Relaxed structures from a DFT study of the aqueous cleavage of the Ge-O bond of GeF3-OSiH3 (a cluster model of SiGe's oxide) by OH⁻; 3 further explicit waters

They can include metastable forms and fragments. Learned potentials proposed many of the starting structures.

The reactants' complex (3 F, 1 Ge, 10 H, 5 O and 1 Si atoms, charge -1, singlet), relaxed in B3LYP-D4 in a continuum of water:
20
pbc="F F F"
F -3.03 -0.881 -1.874
Ge -1.702 -0.178 -1.013
F -1.545 1.435 -1.6
F -2.233 -0.066 0.633
O -0.238 -1.039 -1.224
Si 0.515 -2.497 -0.876
O -0.982 2.733 1.489
O 1.227 1.455 0.931
O 0.478 -0.751 2.123
O 1.894 1.207 -1.581
H -0.242 -3.212 0.172
H 0.526 -3.283 -2.13
H 1.89 -2.181 -0.448
H -1.65 2.034 1.533
H 1.648 1.31 -0.599
H 1.952 1.848 1.437
H 0.778 0.101 1.659
H -0.48 -0.779 1.987
H 1.31 0.499 -1.892
H -0.117 2.244 1.272

The products' complex (3 F, 1 Ge, 10 H, 5 O and 1 Si atoms, charge -1, singlet), relaxed in B3LYP-D4 in a continuum of water:
20
pbc="F F F"
F 0.986 -2.46 -2.003
Ge 0.574 -0.665 -2.068
F 0.86 -0.716 -3.832
F 0.271 1.142 -2.217
O -0.741 0.693 1.705
Si -0.722 -0.858 2.288
O -1.076 -1.014 -1.501
O 1.588 1.636 0.869
O 1.993 -0.281 -1.02
O -2.464 1.112 -0.405
H 0.284 -1.68 1.57
H -0.401 -0.875 3.738
H -2.079 -1.413 2.083
H 2.285 1.577 1.54
H -1.56 -0.194 -1.238
H 0.139 1.091 1.434
H -2.293 1.977 -0.808
H 2.415 -1.099 -0.711
H -1.877 1.079 0.387
H 1.816 0.949 0.192

An intermediate (3 F, 1 Ge, 10 H, 5 O and 1 Si atoms, charge -1, singlet), relaxed in B3LYP-D4 in a continuum of water:
20
pbc="F F F"
F 1.38 2.763 0.664
Ge 0.383 1.556 -0.277
F 0.524 2.59 -1.793
F -1.174 2.467 0.112
O 0.131 0.436 1.16
Si -1.104 0.325 2.224
O 1.823 -2.133 -0.463
O 1.808 0.52 -0.83
O -0.864 -2.146 -0.713
O -0.871 0.371 -1.427
H -2.41 0.065 1.562
H -1.247 1.544 3.065
H -0.812 -0.82 3.127
H -1.784 0.702 -1.387
H 1.87 -1.144 -0.58
H 2.119 0.817 -1.698
H 0.116 -2.268 -0.596
H 2.135 -2.298 0.439
H -1.115 -2.744 -1.434
H -0.907 -0.605 -1.155

An intermediate (3 F, 1 Ge, 10 H, 5 O and 1 Si atoms, charge -1, singlet), relaxed in B3LYP-D4 in a continuum of water:
20
pbc="F F F"
F 0.12 -1.535 1.065
Ge -1.378 -0.743 0.317
F -2.956 0.001 -0.267
F -2.348 -1.76 1.417
O -0.827 0.857 0.932
Si -1.727 2.216 1.252
O -1.005 -1.288 -1.326
O 1.664 1.586 -0.201
O 1.461 -2.387 -1.843
O 2.657 -0.985 0.199
H -2.897 1.893 2.103
H -0.822 3.133 1.984
H -2.179 2.879 0.006
H -0.114 -1.71 -1.426
H 0.801 1.327 0.188
H 2.472 -0.042 -0.016
H 1.465 1.777 -1.13
H 1.738 -2.094 -2.725
H 2.028 -1.88 -1.211
H 1.846 -1.245 0.682

An intermediate (3 F, 1 Ge, 10 H, 5 O and 1 Si atoms, charge -1, singlet), relaxed in B3LYP-D4 in a continuum of water:
20
pbc="F F F"
F -0.91 -2.708 -1.857
Ge -0.634 -1.088 -1.047
F 0.24 -0.446 -2.544
F -2.202 -0.45 -1.776
O -0.341 0.87 -0.404
Si 0.261 2.13 -1.338
O 0.988 -1.578 -0.294
O -1.468 -1.477 0.537
O -0.16 1.158 2.137
O 1.635 -0.836 2.196
H 1.672 1.895 -1.713
H 0.179 3.334 -0.478
H -0.587 2.304 -2.533
H 1.709 -1.397 -0.915
H -2.41 -1.269 0.461
H -0.327 0.985 0.617
H 0.483 0.415 2.305
H -0.978 0.897 2.588
H 1.41 -1.155 1.278
H 1.441 -1.583 2.782
